Relaxed structures: Pa-3 RuTe2(110) on Fd-3m Si(110)

1 cell of RuTe2(110) on 3 of Si(110), with [001] along [1-1-2]; the film is strained by +3.7% and +3.7% in the plane and −1.9% along its normal. The learned potential PET-MAD placed the film on the substrate, for up to three pairs of terminations. DFT then relaxed up to 6 Å on each side of the interface, with the rest of the substrate held and the rest of the film rigid, and the same atoms of each slab alone.

The interface (6 H, 20 Ru, 72 Si and 40 Te atoms), relaxed in r2SCAN+rVV10:
138
Lattice="3.8403 5.431 0 -7.6806 5.431 0 0 0 60.48" pbc="T T F"
H 0.008 2.223 7.554
H -5.749 4.58 7.554
H -1.909 4.58 7.554
H 1.932 4.58 7.554
H -3.832 7.654 7.554
H 0.008 7.654 7.554
Si 0.008 1.355 8.771
Si -5.753 5.451 8.77
Si -1.913 5.451 8.77
Si 1.927 5.451 8.77
Si -3.832 6.786 8.771
Si 0.008 6.786 8.771
Si -3.835 2.723 10.67
Si 0.006 2.723 10.67
Si -5.754 4.077 10.669
Si -1.914 4.077 10.669
Si 1.927 4.077 10.669
Si -3.835 8.154 10.67
Si 0.004 1.359 12.583
Si -5.758 5.435 12.584
Si -1.918 5.435 12.584
Si 1.922 5.435 12.584
Si -3.836 6.79 12.583
Si 0.004 6.79 12.583
Si -3.84 2.716 14.497
Si 0 2.716 14.497
Si -5.76 4.073 14.497
Si -1.92 4.073 14.497
Si 1.92 4.073 14.497
Si -3.84 8.146 14.497
Si 0 1.358 16.417
Si -5.76 5.431 16.417
Si -1.92 5.431 16.417
Si 1.92 5.431 16.417
Si -3.84 6.789 16.417
Si 0 6.789 16.417
Si -3.84 2.716 18.337
Si 0 2.716 18.337
Si -5.76 4.073 18.337
Si -1.92 4.073 18.337
Si 1.92 4.073 18.337
Si -3.84 8.146 18.337
Si 0 1.358 20.258
Si -5.76 5.431 20.258
Si -1.92 5.431 20.258
Si 1.92 5.431 20.258
Si -3.84 6.789 20.258
Si 0 6.789 20.258
Si -3.84 2.716 22.178
Si 0 2.716 22.178
Si -5.76 4.073 22.178
Si -1.92 4.073 22.178
Si 1.92 4.073 22.178
Si -3.84 8.146 22.178
Si 0 1.358 24.098
Si -5.76 5.431 24.098
Si -1.92 5.431 24.098
Si 1.92 5.431 24.098
Si -3.84 6.789 24.098
Si 0 6.789 24.098
Si -0.003 2.726 26.013
Si -5.743 4.079 26.006
Si -1.938 4.062 26.033
Si 1.913 4.088 26.045
Si -3.831 8.186 25.966
Si -0.01 8.114 26.062
Si -3.783 6.748 27.792
Si -0.008 1.351 27.924
Si -5.72 5.49 27.894
Si -1.908 5.331 28.011
Si 1.894 5.495 27.957
Si -0.048 6.809 28.047
Si -3.815 8.371 29.493
Si -5.573 3.952 29.627
Si -0.1 2.879 29.698
Si 1.868 4.124 29.836
Si -2.069 4.056 30.078
Si -0.074 7.809 30.228
Te -3.387 6.513 31.154
Ru -0.943 6.149 31.846
Ru -4.772 8.793 31.866
Te 0.663 2.013 32.012
Te -6.326 4.657 31.983
Te 1.456 5.481 32.828
Te -2.298 4.022 33.01
Ru -0.894 1.986 34.077
Ru -4.768 4.711 34.105
Te -1.308 7.454 34.066
Te -4.253 7.393 34.192
Te 0.535 4.054 35.211
Te -7.176 5.384 35.209
Te -2.351 1.993 36.308
Te -3.269 4.743 36.32
Ru -0.881 6.087 36.302
Ru -4.749 8.809 36.322
Te -6.164 6.78 37.45
Te -2.331 8.139 37.414
Ru -0.897 2.022 38.544
Ru -4.734 4.733 38.546
Te -0.42 4.713 38.55
Te 2.469 4.766 38.538
Te -3.304 2.689 39.639
Te -3.303 6.763 39.679
Te 0.565 2.031 40.776
Te -6.2 4.733 40.764
Ru -0.895 6.095 40.773
Ru -4.739 8.813 40.771
Te -2.324 4.064 41.903
Te 1.509 5.423 41.867
Ru -0.894 2.018 42.999
Ru -4.737 4.737 42.997
Te -4.26 7.429 43.003
Te -1.371 7.482 42.991
Te 0.537 4.048 44.132
Te -7.144 5.404 44.092
Te -2.36 2.018 45.217
Te -3.275 4.746 45.229
Ru -0.899 6.098 45.224
Ru -4.735 8.811 45.226
Te -2.331 8.139 46.32
Te -6.164 6.78 46.356
Te 2.469 4.766 47.444
Ru -0.897 2.022 47.45
Ru -4.734 4.733 47.452
Te -0.42 4.713 47.456
Te -3.286 2.691 48.575
Te -3.294 6.749 48.608
Te 0.579 2.045 49.62
Te -6.232 4.705 49.608
Ru -0.857 6.109 49.695
Ru -4.757 8.816 49.682
Te -2.264 4.089 50.915
Te 1.494 5.374 50.859
Ru -0.863 1.871 51.667
Ru -4.835 4.774 51.712
Te -4.19 7.445 51.934
Te -1.328 7.607 51.892
Te -6.848 5.893 52.93

The strained slab of Pa-3 RuTe2(110) alone (20 Ru and 40 Te atoms), relaxed in r2SCAN+rVV10:
60
Lattice="3.8403 5.431 0 -7.6806 5.431 0 0 0 35.84" pbc="T T F"
Te -2.943 7.192 6.922
Te 0.678 2.138 7.917
Te -6.181 4.784 7.881
Ru -1.028 6.08 8.129
Ru -4.655 8.707 8.104
Te -2.392 4.025 8.902
Te 1.549 5.481 8.937
Ru -0.875 2.066 10.087
Ru -4.73 4.701 10.116
Te -4.254 7.381 10.2
Te -1.362 7.465 10.188
Te 0.546 4.078 11.235
Te -7.14 5.413 11.196
Te -2.335 2.019 12.322
Ru -4.743 8.818 12.344
Te -3.261 4.74 12.353
Ru -0.877 6.097 12.367
Te -2.33 8.146 13.443
Te -6.163 6.788 13.479
Ru -0.895 2.029 14.573
Ru -4.733 4.741 14.575
Te -0.419 4.721 14.579
Te 2.471 4.774 14.567
Te -3.303 2.696 15.668
Te -3.302 6.771 15.709
Te 0.566 2.038 16.805
Te -6.199 4.741 16.793
Ru -0.894 6.103 16.802
Ru -4.738 8.821 16.8
Te -2.323 4.072 17.932
Te 1.511 5.431 17.896
Ru -0.893 2.026 19.028
Ru -4.736 4.745 19.026
Te -4.259 7.436 19.032
Te -1.37 7.489 19.02
Te -7.143 5.412 20.121
Te 0.538 4.056 20.162
Te -2.359 2.025 21.246
Te -3.274 4.754 21.258
Ru -0.898 6.105 21.253
Ru -4.734 8.818 21.255
Te -2.33 8.146 22.349
Te -6.163 6.788 22.385
Ru -0.895 2.029 23.479
Ru -4.733 4.741 23.481
Te -0.419 4.721 23.485
Te 2.471 4.774 23.473
Te -3.285 2.699 24.604
Te -3.293 6.756 24.637
Te 0.58 2.052 25.649
Te -6.231 4.712 25.637
Ru -0.856 6.117 25.724
Ru -4.755 8.824 25.711
Te -2.263 4.097 26.944
Te 1.495 5.381 26.888
Ru -0.861 1.879 27.696
Ru -4.833 4.781 27.741
Te -1.327 7.614 27.921
Te -4.188 7.453 27.963
Te -6.846 5.901 28.959
